Relaxed structures: P63/mmc SrCuAs(0001) on P-3c1 Mg4Nb2O9(0001)

4 cells of SrCuAs(0001) on 3 of Mg4Nb2O9(0001), with [1-210] along [1-100]; the film is strained by +4.9% and +4.9% in the plane and −3.0% along its normal. The learned potential PET-MAD placed the film on the substrate, for up to three pairs of terminations. DFT then relaxed up to 6 Å on each side of the interface, with the rest of the substrate held and the rest of the film rigid, and the same atoms of each slab alone.

The interface (24 As, 24 Cu, 36 Mg, 18 Nb, 81 O and 24 Sr atoms), relaxed in r2SCAN+rVV10:
207
Lattice="0 8.899 0 -7.7067 -4.4495 0 0 0 60.48" pbc="T T F"
Mg -5.14 2.964 7.858
Mg -0.002 2.964 7.858
Mg -2.571 7.414 7.858
O -5.865 -1.524 8.207
O -3.459 0.128 8.206
O -6.092 1.386 8.203
O -0.954 1.386 8.203
O -3.296 2.925 8.207
O -6.028 4.578 8.206
O -0.89 4.578 8.206
O -3.523 5.835 8.203
O -0.728 7.375 8.207
Nb -5.139 -0.003 9.021
Nb -2.571 4.447 9.021
Nb -0.002 8.896 9.021
Mg -2.57 1.481 9.592
Mg -5.139 5.93 9.592
Mg -0.001 5.93 9.592
O -6.963 -3.145 10.519
O -4.383 -1.299 10.522
O -6.643 -0.008 10.52
O -1.505 -0.008 10.52
O -4.394 1.305 10.519
O -6.952 3.15 10.522
O -1.814 3.15 10.522
O -4.074 4.442 10.52
O -1.825 5.754 10.519
Mg -2.57 -1.484 11.386
Mg -5.139 2.966 11.386
Mg -0.001 2.966 11.386
Nb -5.138 0 12.029
Nb 0 0 12.029
Nb -2.569 4.449 12.029
O -6.107 -1.422 12.841
O -3.422 -0.128 12.841
O -5.885 1.55 12.841
O -0.747 1.55 12.841
O -3.538 3.028 12.841
O -5.991 4.321 12.841
O -0.853 4.321 12.841
O -3.316 5.999 12.841
O -0.969 7.477 12.841
Mg -5.138 -2.966 13.789
Mg -2.569 1.483 13.789
Mg 0 5.933 13.789
Mg -2.569 -1.483 14.245
Mg -5.138 2.966 14.245
Mg 0 2.966 14.245
O -6.738 -3.028 15.194
O -4.391 -1.55 15.194
O -6.853 0.128 15.194
O -1.716 0.128 15.194
O -4.169 1.422 15.194
O -6.96 2.9 15.194
O -1.822 2.9 15.194
O -4.285 4.578 15.194
O -1.6 5.871 15.194
Nb -5.138 0 15.994
Nb 0 0 15.994
Nb -2.569 4.449 15.994
Mg -5.138 -2.966 16.685
Mg -2.569 1.483 16.685
Mg 0 5.933 16.685
O -5.883 -1.291 17.502
O -3.647 0 17.502
O -5.883 1.291 17.502
O -0.746 1.291 17.502
O -3.314 3.158 17.502
O -6.216 4.449 17.502
O -1.078 4.449 17.502
O -3.314 5.741 17.502
O -0.746 7.608 17.502
Mg -2.569 -1.483 18.319
Mg -5.138 2.966 18.319
Mg 0 2.966 18.319
Nb -5.138 0 19.011
Nb 0 0 19.011
Nb -2.569 4.449 19.011
O -6.96 -2.9 19.81
O -4.169 -1.422 19.81
O -6.853 -0.128 19.81
O -1.716 -0.128 19.81
O -4.391 1.55 19.81
O -6.738 3.028 19.81
O -1.6 3.028 19.81
O -4.285 4.321 19.81
O -1.822 5.999 19.81
Mg -5.138 -2.966 20.759
Mg -2.569 1.483 20.759
Mg 0 5.933 20.759
Mg -2.569 -1.483 21.215
Mg -5.138 2.966 21.215
Mg 0 2.966 21.215
O -5.885 -1.55 22.164
O -3.422 0.128 22.164
O -6.107 1.422 22.164
O -0.969 1.422 22.164
O -3.316 2.9 22.164
O -5.991 4.578 22.164
O -0.853 4.578 22.164
O -3.538 5.871 22.164
O -0.747 7.349 22.164
Nb -5.137 0.002 22.983
Nb -0.008 0.011 23.003
Nb -2.573 4.435 23.004
Mg -7.704 1.48 23.398
Mg -2.56 1.495 23.668
Mg -5.141 5.917 23.667
O -6.979 -3.17 24.485
O -4.379 -1.288 24.474
O -1.506 -0.003 24.463
O -6.694 0.081 24.493
O -4.375 1.302 24.48
O -7 3.033 24.532
O -1.808 3.165 24.486
O -4.036 4.441 24.497
O -1.698 5.763 24.516
Mg -2.55 7.38 25.339
Mg -7.682 -1.46 25.447
Mg -5.155 2.982 25.505
Mg -7.698 1.518 25.867
Nb -4.97 0.003 25.993
Nb -0.069 0.089 26.05
Nb -2.612 4.363 26.059
O -5.921 1.452 26.722
O -6.063 4.39 26.743
O -0.963 7.454 26.72
O -6.02 -1.361 26.772
O -0.813 1.566 26.845
O -0.861 4.443 26.76
O -3.454 5.908 26.77
O -3.375 -0.065 26.943
O -3.443 2.949 26.863
Mg -5.311 -2.999 27.71
Mg -2.508 1.546 27.971
Sr -6.829 0.221 28.706
Sr -2.439 7.049 28.67
As -5.291 -2.003 30.264
Cu -4.067 4.642 30.313
Cu -4.048 0.395 30.381
As -1.526 0.401 30.423
Cu -0.358 2.509 30.422
As -5.328 2.501 30.452
Cu -0.087 7.023 30.538
As -1.536 4.74 30.567
Sr -6.607 4.769 32.413
Sr -6.632 0.298 32.521
Sr -2.826 2.541 32.481
Sr -2.799 6.978 32.504
Cu -5.363 -1.923 34.538
As -4.079 0.302 34.538
Cu -1.51 0.302 34.538
Cu -5.363 2.527 34.538
As -0.225 2.526 34.538
As -4.079 4.751 34.538
Cu -1.51 4.751 34.538
As -0.225 6.976 34.538
Sr -6.648 0.302 36.601
Sr -2.794 2.526 36.601
Sr -6.648 4.751 36.601
Sr -2.794 6.976 36.601
As -5.363 -1.923 38.665
Cu -4.079 0.302 38.665
As -1.51 0.302 38.665
As -5.363 2.527 38.665
Cu -0.225 2.526 38.665
Cu -4.079 4.751 38.665
As -1.51 4.751 38.665
Cu -0.225 6.976 38.665
Sr -6.648 0.302 40.728
Sr -2.794 2.526 40.728
Sr -6.648 4.751 40.728
Sr -2.794 6.976 40.728
Cu -5.363 -1.923 42.791
As -4.079 0.302 42.791
Cu -1.51 0.302 42.791
Cu -5.363 2.527 42.791
As -0.225 2.526 42.791
As -4.079 4.751 42.791
Cu -1.51 4.751 42.791
As -0.225 6.976 42.791
Sr -6.648 0.302 44.855
Sr -2.794 2.526 44.855
Sr -6.648 4.751 44.855
Sr -2.794 6.976 44.855
As -5.363 -1.923 46.918
Cu -4.079 0.302 46.918
As -1.51 0.302 46.918
As -5.363 2.527 46.918
Cu -0.225 2.526 46.918
Cu -4.079 4.751 46.918
As -1.51 4.751 46.918
Cu -0.225 6.976 46.918
Sr -2.79 2.538 48.918
Sr -6.644 4.762 48.918
Sr -6.657 0.287 49.007
Sr -2.804 6.961 49.007
Cu -1.562 0.215 50.924
Cu -5.416 2.44 50.924
As -4.074 0.317 50.956
As -0.221 6.991 50.956
Cu -5.298 -1.819 51.086
As -0.214 2.558 51.099
As -4.067 4.783 51.099
Cu -1.444 4.856 51.086
Sr -2.826 2.488 52.652
Sr -6.679 4.712 52.652

The strained slab of P63/mmc SrCuAs(0001) alone (24 As, 24 Cu and 24 Sr atoms), relaxed in r2SCAN+rVV10:
72
Lattice="0 8.899 0 -7.7067 -4.4495 0 0 0 38.4" pbc="T T F"
Sr -6.624 0.345 7.265
Sr -2.771 7.019 7.265
As -5.377 -1.946 8.808
Cu -0.279 2.429 8.809
Cu -4.132 4.654 8.809
As -1.524 4.728 8.808
As -1.514 0.294 8.944
As -5.367 2.519 8.944
Cu -4.029 0.387 8.954
Cu -0.176 7.061 8.954
Sr -2.787 2.538 10.905
Sr -6.64 4.763 10.905
Sr -6.652 0.294 11
Sr -2.799 6.968 11
Cu -5.366 -1.928 13.01
As -4.081 0.297 13.01
Cu -1.512 0.297 13.01
Cu -5.366 2.522 13.01
As -0.228 2.522 13.01
As -4.081 4.746 13.01
Cu -1.512 4.747 13.01
As -0.228 6.971 13.01
Sr -6.65 0.297 15.073
Sr -2.797 2.522 15.073
Sr -6.65 4.746 15.073
Sr -2.797 6.971 15.073
As -5.366 -1.928 17.136
Cu -4.081 0.297 17.136
As -1.512 0.297 17.136
As -5.366 2.522 17.136
Cu -0.228 2.522 17.136
Cu -4.081 4.746 17.136
As -1.512 4.747 17.136
Cu -0.228 6.971 17.136
Sr -6.65 0.297 19.2
Sr -2.797 2.522 19.2
Sr -6.65 4.746 19.2
Sr -2.797 6.971 19.2
Cu -5.366 -1.928 21.263
As -4.081 0.297 21.263
Cu -1.512 0.297 21.263
Cu -5.366 2.522 21.263
As -0.228 2.522 21.263
As -4.081 4.746 21.263
Cu -1.512 4.747 21.263
As -0.228 6.971 21.263
Sr -6.65 0.297 23.326
Sr -2.797 2.522 23.326
Sr -6.65 4.746 23.326
Sr -2.797 6.971 23.326
As -5.366 -1.928 25.39
Cu -4.081 0.297 25.39
As -1.512 0.297 25.39
As -5.366 2.522 25.39
Cu -0.228 2.522 25.39
Cu -4.081 4.746 25.39
As -1.512 4.747 25.39
Cu -0.228 6.971 25.39
Sr -2.793 2.533 27.39
Sr -6.646 4.758 27.39
Sr -6.66 0.282 27.478
Sr -2.807 6.956 27.478
Cu -1.565 0.211 29.395
As -4.077 0.312 29.428
Cu -5.418 2.435 29.395
As -0.224 6.986 29.428
Cu -5.301 -1.823 29.558
As -0.216 2.553 29.571
As -4.07 4.778 29.571
Cu -1.447 4.851 29.558
Sr -2.829 2.483 31.123
Sr -6.682 4.707 31.123
